Relaxed structures: Pnma CaSnO3(010) on P42/nmc HfO2(001)

2 cells of CaSnO3(010) on 5 of HfO2(001), with [10-1] along [120]; the film is strained by +2.3% and −0.8% in the plane and −0.3% along its normal. The learned potential PET-MAD placed the film on the substrate, for up to three pairs of terminations. DFT then relaxed up to 6 Å on each side of the interface, with the rest of the substrate held and the rest of the film rigid, and the same atoms of each slab alone.

The strained slab of Pnma CaSnO3(010) alone (20 Ca, 60 O and 20 Sn atoms), relaxed in r2SCAN+rVV10:
100
Lattice="3.5642 7.1284 0 -7.1284 3.5642 0 0 0 32" pbc="T T F"
O -4.883 3.291 7.003
O -2.429 4.846 7.003
O 0.464 5.073 7.004
O 2.917 6.628 7.003
Sn -2.924 2.928 7.398
Sn -6.428 4.53 7.398
Sn -1.082 6.312 7.398
Sn -4.706 8.274 7.398
O -1.043 2.168 7.711
O -5.38 6.266 7.71
O -2.825 7.514 7.711
O -0.033 8.049 7.71
Ca 0.027 3.708 9.241
Ca -3.599 5.676 9.24
Ca 1.747 7.458 9.239
Ca -1.755 9.055 9.241
O -3.306 3.327 9.339
O -6.495 3.981 9.339
O 2.04 5.109 9.339
O -1.149 5.764 9.339
O -0.981 2.271 10.825
O -5.268 6.221 10.82
O -2.763 7.617 10.825
O 0.078 8.003 10.819
Sn -2.925 2.828 11.286
Sn -6.487 4.609 11.287
Sn -1.14 6.392 11.287
Sn -4.707 8.175 11.286
O -4.86 3.389 11.722
O -2.353 4.781 11.722
O 0.486 5.172 11.722
O 2.994 6.563 11.722
O 0.672 1.674 13.238
O -2.534 2.344 13.237
Ca -0.523 3.692 13.237
Ca -4.042 5.357 13.237
O -1.11 7.02 13.238
Ca 1.304 7.139 13.237
O -4.316 7.69 13.237
Ca -2.305 9.039 13.237
O -4.866 3.37 14.783
O -2.369 4.794 14.78
O 0.48 5.153 14.783
O 2.978 6.576 14.78
Sn -2.914 2.833 15.203
Sn -6.479 4.615 15.201
Sn -1.132 6.397 15.201
Sn -4.697 8.18 15.203
O -0.964 2.293 15.621
O -5.242 6.218 15.625
O -2.746 7.64 15.621
O 0.104 8 15.625
O -3.297 3.322 17.167
Ca 0.037 3.756 17.167
O -6.502 3.991 17.166
O 2.049 5.104 17.167
Ca -3.567 5.657 17.167
O -1.155 5.773 17.166
Ca 1.78 7.44 17.167
Ca -1.745 9.102 17.167
O -0.964 2.292 18.71
O -5.239 6.215 18.71
O -2.746 7.638 18.71
O 0.107 7.997 18.71
Sn -2.914 2.832 19.131
Sn -6.478 4.615 19.132
Sn -1.131 6.397 19.132
Sn -4.696 8.178 19.131
O -4.865 3.371 19.55
O -2.369 4.795 19.555
O 0.481 5.153 19.55
O 2.977 6.577 19.555
O 0.671 1.673 21.091
O -2.526 2.348 21.091
Ca -0.525 3.687 21.076
Ca -4.053 5.369 21.075
O -1.112 7.02 21.091
Ca 1.294 7.151 21.075
O -4.308 7.694 21.091
Ca -2.307 9.034 21.076
O -4.895 3.319 22.646
O -2.425 4.819 22.646
O 0.452 5.101 22.646
O 2.921 6.601 22.646
Sn -2.899 2.814 23.059
Sn -6.476 4.639 23.058
Sn -1.13 6.421 23.058
Sn -4.681 8.16 23.059
O -0.924 2.369 23.438
O -5.166 6.18 23.439
O -2.706 7.715 23.438
O 0.18 7.962 23.439
Ca 0.005 3.985 24.806
Ca -3.451 5.446 24.801
Ca 1.895 7.228 24.801
Ca -1.777 9.331 24.806
O -3.288 3.219 25.005
O -6.546 4.084 25.006
O 2.058 5.001 25.005
O -1.2 5.866 25.006

The interface (20 Ca, 35 Hf, 130 O and 20 Sn atoms), relaxed in r2SCAN+rVV10:
205
Lattice="3.5642 7.1284 0 -7.1284 3.5642 0 0 0 51.2" pbc="T T F"
O -5.373 3.572 6.821
O -1.809 3.572 6.821
O 1.755 3.572 6.821
O -1.809 7.136 6.821
O 1.755 7.136 6.821
Hf -1.805 1.789 7.766
Hf -5.369 5.354 7.766
Hf -1.805 5.354 7.766
Hf 1.76 5.354 7.766
Hf -1.805 8.918 7.766
O -0.022 1.791 8.699
O -3.586 5.355 8.699
O -0.022 5.355 8.699
O -3.586 8.92 8.699
O -0.022 8.92 8.699
O -5.367 3.571 9.431
O -1.803 3.571 9.431
O 1.761 3.571 9.431
O -1.803 7.135 9.431
O 1.761 7.135 9.431
Hf -3.588 3.565 10.404
Hf -0.024 3.565 10.404
Hf -3.588 7.129 10.404
Hf -0.024 7.129 10.404
Hf 3.541 7.129 10.404
O -0.004 1.783 11.402
O -3.569 5.347 11.402
O -0.004 5.347 11.402
O -3.569 8.911 11.402
O -0.004 8.911 11.402
O -5.345 3.564 12
O -1.78 3.564 12
O -5.345 7.129 12
O -1.78 7.129 12
O 1.784 7.129 12
Hf -1.782 1.782 13.014
Hf -5.346 5.346 13.014
Hf -1.782 5.346 13.014
Hf 1.782 5.346 13.014
Hf -1.782 8.911 13.014
O -3.564 1.782 14.052
O 0 1.782 14.052
O -3.564 5.346 14.052
O 0 5.346 14.052
O -3.564 8.911 14.052
O -5.346 3.564 14.551
O -1.782 3.564 14.551
O 1.782 3.564 14.551
O -1.782 7.128 14.551
O 1.782 7.128 14.551
Hf 0 0 15.59
Hf -3.564 3.564 15.59
Hf 0 3.564 15.59
Hf -3.564 7.128 15.59
Hf 0 7.128 15.59
O -3.564 1.782 16.628
O 0 1.782 16.628
O -3.564 5.346 16.628
O 0 5.346 16.628
O -3.564 8.911 16.628
O -5.346 3.564 17.128
O -1.782 3.564 17.128
O 1.782 3.564 17.128
O -1.782 7.128 17.128
O 1.782 7.128 17.128
Hf -1.782 1.782 18.166
Hf -5.346 5.346 18.166
Hf -1.782 5.346 18.166
Hf 1.782 5.346 18.166
Hf -1.782 8.911 18.166
O -3.571 2.014 19.114
O -0.004 1.892 19.179
O -3.571 5.427 19.156
O 0.025 5.422 19.177
O -3.57 8.963 19.198
O -1.786 3.676 19.713
O -1.72 7.194 19.691
O 1.77 7.225 19.832
O 1.781 3.639 19.932
O -5.411 3.692 19.869
Hf -3.548 3.639 20.741
Hf -3.457 7.179 20.727
Hf -0.072 3.502 20.751
Hf -0.013 6.967 20.845
Hf 3.532 7.137 20.862
O -0.116 8.906 21.642
O -0.215 5.209 21.722
O -3.57 5.447 21.686
O -0.247 1.791 21.81
O -3.485 8.921 21.8
O -1.767 7.125 22.324
O -2.045 3.554 22.374
O 1.587 6.901 22.617
O -5.454 3.774 22.779
Hf -2.009 1.712 23.189
Hf -1.793 8.951 23.235
Hf -1.961 5.353 23.261
O 1.598 3.576 23.356
Hf -5.651 5.331 24.136
Hf 1.769 5.36 24.118
O -0.099 8.903 24.315
O -0.302 5.352 24.377
O -3.535 5.548 24.433
O -0.618 1.594 24.56
O -3.214 8.947 24.59
O 1.791 5.189 26.151
O -5.598 5.253 26.16
Ca -2.212 1.292 26.426
Ca -5.219 2.693 26.433
O -3.071 3.353 26.458
Ca -3.654 6.68 26.451
O -0.741 7.379 26.494
Ca -0.497 4.98 26.573
O -0.624 0.314 27.826
O -2.773 8.504 27.906
O -0.781 3.144 27.957
O -2.346 5.648 28.026
Sn 0.749 1.828 28.175
Sn 2.435 5.495 28.23
Sn -2.814 3.662 28.374
Sn -1.107 7.271 28.426
O -5.116 7.036 28.522
O -4.84 4.167 28.71
O 0.499 5.964 28.712
O -3.418 1.733 28.843
O 0.177 1.875 30.235
O 2.915 5.831 30.24
Ca -3.767 6.059 30.23
O -2.333 4.077 30.296
Ca 0.008 4.268 30.251
O -1.776 7.294 30.314
Ca 1.682 7.878 30.296
Ca -1.892 9.708 30.305
O -3.397 1.723 31.804
O -4.82 4.217 31.808
O 0.527 5.999 31.808
O -5.179 7.069 31.804
Sn 0.708 1.892 32.227
Sn -2.857 3.674 32.226
Sn 2.49 5.456 32.226
Sn -1.074 7.238 32.227
O -0.534 0.278 32.65
O -0.894 3.128 32.646
O -2.316 5.624 32.65
O -2.677 8.475 32.646
Ca -1.988 1.282 34.191
Ca -5.671 3.025 34.191
O -3.342 3.281 34.191
Ca -0.325 4.807 34.191
O 2.004 5.063 34.191
O -5.8 5.443 34.191
Ca -3.77 6.629 34.191
O -0.454 7.225 34.191
O -0.538 0.279 35.735
O -0.895 3.128 35.735
O -2.32 5.625 35.735
O -2.678 8.474 35.735
Sn 0.707 1.891 36.156
Sn -2.857 3.675 36.157
Sn 2.489 5.457 36.157
Sn -1.075 7.238 36.156
O -3.396 1.723 36.579
O -4.82 4.218 36.575
O 0.526 6 36.575
O -5.178 7.069 36.579
O 0.088 1.903 38.121
O -2.371 4.065 38.121
Ca -0.04 4.321 38.121
Ca -3.725 6.068 38.12
O -1.694 7.249 38.121
Ca 1.621 7.85 38.12
O -4.153 9.412 38.121
Ca -1.822 9.667 38.121
O -3.397 1.723 39.663
O -4.82 4.217 39.667
O 0.527 5.999 39.667
O -5.179 7.069 39.663
Sn 0.707 1.884 40.081
Sn -2.855 3.668 40.081
Sn 2.492 5.45 40.081
Sn -1.075 7.231 40.081
O -0.531 0.271 40.534
O -0.894 3.121 40.528
O -2.313 5.617 40.534
O -2.676 8.467 40.528
O -3.345 3.283 42.031
O 2.001 5.065 42.031
O -5.799 5.439 42.029
O -0.452 7.222 42.029
Ca -1.967 1.268 42.122
Ca -5.688 2.998 42.12
Ca -0.341 4.78 42.12
Ca -3.749 6.614 42.122
O -0.944 3 43.646
O -2.726 8.346 43.646
O -2.204 5.556 43.651
O 3.142 7.338 43.651
Sn 0.785 1.947 43.976
Sn -2.95 3.673 43.976
Sn 2.396 5.455 43.976
Sn -0.997 7.294 43.976
O -3.312 1.711 44.372
O -4.878 4.154 44.364
O 0.468 5.936 44.364
O -5.094 7.057 44.372

The strained slab of Pnma CaSnO3(010) alone (20 Ca, 60 O and 20 Sn atoms), relaxed in r2SCAN+rVV10:
100
Lattice="3.5642 7.1284 0 -7.1284 3.5642 0 0 0 32" pbc="T T F"
O -3.242 3.296 6.996
O 2.103 5.078 6.996
O -5.875 5.388 6.996
O -0.528 7.172 6.996
Ca -2.221 1.256 7.204
Ca -5.467 3.144 7.204
Ca -0.123 4.927 7.205
Ca -4.005 6.602 7.204
O -0.603 0.318 8.56
O -0.854 3.205 8.56
O -2.383 5.664 8.558
O -2.637 8.551 8.56
Sn 0.688 1.898 8.937
Sn -2.835 3.695 8.937
Sn 2.511 5.476 8.936
Sn -1.094 7.245 8.937
O -3.345 1.702 9.356
O -4.837 4.175 9.356
O 0.509 5.957 9.356
O -5.127 7.048 9.355
O 0.093 1.915 10.908
O -2.369 4.067 10.908
Ca -0.036 4.318 10.921
Ca -3.708 6.065 10.921
O -1.689 7.261 10.908
Ca 1.638 7.847 10.92
O -4.151 9.412 10.908
Ca -1.818 9.664 10.921
O -3.392 1.724 12.443
O -4.814 4.218 12.447
O 0.532 6 12.447
O -5.174 7.07 12.443
Sn 0.713 1.893 12.866
Sn -2.851 3.675 12.864
Sn 2.495 5.457 12.864
Sn -1.069 7.24 12.866
O -0.529 0.279 13.289
O -0.889 3.13 13.284
O -2.311 5.626 13.289
O -2.671 8.476 13.284
Ca -1.982 1.284 14.83
Ca -5.666 3.026 14.83
O -3.337 3.283 14.829
Ca -0.32 4.808 14.83
O 2.01 5.065 14.829
O -5.795 5.444 14.83
Ca -3.764 6.63 14.83
O -0.448 7.227 14.83
O -0.533 0.28 16.373
O -0.89 3.129 16.373
O -2.315 5.627 16.373
O -2.672 8.475 16.373
Sn 0.712 1.893 16.794
Sn -2.852 3.676 16.795
Sn 2.494 5.458 16.795
Sn -1.07 7.239 16.794
O -3.391 1.724 17.218
O -4.815 4.219 17.213
O 0.532 6.001 17.213
O -5.173 7.071 17.218
O 0.093 1.904 18.759
O -2.366 4.066 18.76
Ca -0.035 4.322 18.759
Ca -3.72 6.069 18.759
O -1.689 7.25 18.759
Ca 1.627 7.851 18.759
O -4.148 9.413 18.76
Ca -1.817 9.668 18.759
O -3.392 1.724 20.302
O -4.814 4.218 20.305
O 0.532 6 20.305
O -5.174 7.07 20.302
Sn 0.713 1.886 20.72
Sn -2.849 3.67 20.719
Sn 2.497 5.452 20.719
Sn -1.069 7.232 20.72
O -0.526 0.272 21.173
O -0.888 3.122 21.166
O -2.308 5.618 21.173
O -2.67 8.469 21.166
O -3.34 3.284 22.669
O 2.007 5.066 22.669
O -5.793 5.441 22.668
O -0.447 7.223 22.668
Ca -1.962 1.269 22.76
Ca -5.683 2.999 22.758
Ca -0.336 4.781 22.758
Ca -3.744 6.616 22.76
O -0.417 0.211 24.29
O -0.938 3.001 24.284
O -2.199 5.557 24.29
O -2.72 8.348 24.284
Sn 0.79 1.949 24.615
Sn -2.945 3.674 24.615
Sn 2.402 5.457 24.615
Sn -0.992 7.295 24.615
O -3.306 1.712 25.01
O -4.873 4.155 25.003
O 0.473 5.937 25.003
O -5.088 7.058 25.01
